Relaxed structures: Im-3m Li(100) on Im-3m Ra(100)

9 cells of Li(100) on 4 of Ra(100), with [010] along [001]; the film is strained by −0.3% and −0.3% in the plane and +0.6% along its normal. The learned potential PET-MAD placed the film on the substrate, for up to three pairs of terminations. DFT then relaxed up to 6 Å on each side of the interface, with the rest of the substrate held and the rest of the film rigid, and the same atoms of each slab alone.

The interface (Li63Ra20), relaxed in r2SCAN+rVV10:
83
Lattice="10.3939 0 0 0 10.3939 0 0 0 38.4" pbc="T T F"
Ra 0.006 0.021 7.326
Ra 5.203 0.021 7.326
Ra 0.006 5.217 7.326
Ra 5.203 5.217 7.326
Ra 2.596 2.612 10.264
Ra 7.793 2.612 10.264
Ra 2.596 7.809 10.264
Ra 7.793 7.809 10.264
Ra 0 0 12.968
Ra 5.197 0 12.968
Ra 0 5.197 12.968
Ra 5.197 5.197 12.968
Ra 2.589 2.598 15.487
Ra 7.794 2.598 15.48
Ra 2.587 7.806 15.491
Ra 7.796 7.805 15.488
Ra 5.19 0.007 18.045
Ra 10.379 0.015 18.034
Ra 5.188 5.206 17.954
Ra 10.383 5.202 18.046
Li 2.978 3.015 20.061
Li 7.384 3.008 20.069
Li 2.982 7.411 20.056
Li 7.378 7.415 20.06
Li 2.834 0.019 20.735
Li 10.373 7.56 20.732
Li 7.516 0.018 20.753
Li 10.375 2.88 20.757
Li 10.37 0.025 21.461
Li 5.176 5.217 21.844
Li 5.174 1.8 22.091
Li 1.766 5.22 22.083
Li 8.592 5.22 22.091
Li 5.174 8.626 22.083
Li 1.819 8.572 22.748
Li 1.825 1.858 22.76
Li 8.53 1.862 22.768
Li 8.535 8.568 22.758
Li 3.572 3.62 24.128
Li 6.774 3.619 24.127
Li 3.572 6.821 24.13
Li 6.773 6.821 24.129
Li 3.564 0.015 24.152
Li 6.785 0.015 24.151
Li 10.376 3.608 24.151
Li 10.377 6.829 24.153
Li 10.374 0.018 24.33
Li 1.71 1.754 25.903
Li 5.174 1.754 25.903
Li 8.639 1.754 25.903
Li 1.71 5.219 25.903
Li 5.174 5.219 25.903
Li 8.639 5.219 25.903
Li 1.71 8.684 25.903
Li 5.174 8.684 25.903
Li 8.639 8.684 25.903
Li 3.442 0.026 27.596
Li 6.906 0.026 27.596
Li 10.371 0.026 27.596
Li 3.442 3.491 27.596
Li 6.906 3.491 27.596
Li 10.371 3.491 27.596
Li 3.442 6.955 27.596
Li 6.906 6.955 27.596
Li 10.371 6.955 27.596
Li 1.711 1.766 29.285
Li 5.176 1.766 29.285
Li 8.64 1.766 29.285
Li 1.711 5.23 29.285
Li 5.176 5.23 29.285
Li 8.64 5.23 29.285
Li 1.711 8.695 29.285
Li 5.176 8.695 29.285
Li 8.64 8.695 29.285
Li 3.443 0.036 31.143
Li 6.907 0.036 31.143
Li 10.372 0.036 31.143
Li 3.443 3.5 31.143
Li 6.907 3.5 31.143
Li 10.372 3.5 31.143
Li 3.443 6.965 31.143
Li 6.907 6.965 31.143
Li 10.372 6.965 31.143

The strained slab of Im-3m Li(100) alone (Li63), relaxed in r2SCAN+rVV10:
63
Lattice="10.3939 0 0 0 10.3939 0 0 0 24" pbc="T T F"
Li 3.436 0.03 6.702
Li 6.901 0.03 6.702
Li 10.366 0.03 6.702
Li 3.436 3.495 6.702
Li 6.901 3.495 6.702
Li 10.366 3.495 6.702
Li 3.436 6.96 6.702
Li 6.901 6.96 6.702
Li 10.366 6.96 6.702
Li 1.704 1.76 8.579
Li 5.169 1.76 8.579
Li 8.633 1.76 8.579
Li 1.704 5.224 8.579
Li 5.169 5.224 8.579
Li 8.633 5.224 8.579
Li 1.704 8.689 8.579
Li 5.169 8.689 8.579
Li 8.633 8.689 8.579
Li 3.436 0.024 10.34
Li 6.901 0.024 10.34
Li 10.366 0.024 10.34
Li 3.436 3.488 10.34
Li 6.901 3.488 10.34
Li 10.366 3.488 10.34
Li 3.436 6.953 10.34
Li 6.901 6.953 10.34
Li 10.366 6.953 10.34
Li 1.704 1.752 12.001
Li 5.168 1.752 12.001
Li 8.633 1.752 12.001
Li 1.704 5.217 12.001
Li 5.168 5.217 12.001
Li 8.633 5.217 12.001
Li 1.704 8.681 12.001
Li 5.168 8.681 12.001
Li 8.633 8.681 12.001
Li 3.436 0.024 13.695
Li 6.9 0.024 13.695
Li 10.365 0.024 13.695
Li 3.436 3.489 13.695
Li 6.9 3.489 13.695
Li 10.365 3.489 13.695
Li 3.436 6.953 13.695
Li 6.9 6.953 13.695
Li 10.365 6.953 13.695
Li 1.705 1.764 15.383
Li 5.17 1.764 15.383
Li 8.634 1.764 15.383
Li 1.705 5.228 15.383
Li 5.17 5.228 15.383
Li 8.634 5.228 15.383
Li 1.705 8.693 15.383
Li 5.17 8.693 15.383
Li 8.634 8.693 15.383
Li 3.437 0.034 17.241
Li 6.902 0.034 17.241
Li 10.366 0.034 17.241
Li 3.437 3.498 17.241
Li 6.902 3.498 17.241
Li 10.366 3.498 17.241
Li 3.437 6.963 17.241
Li 6.902 6.963 17.241
Li 10.366 6.963 17.241
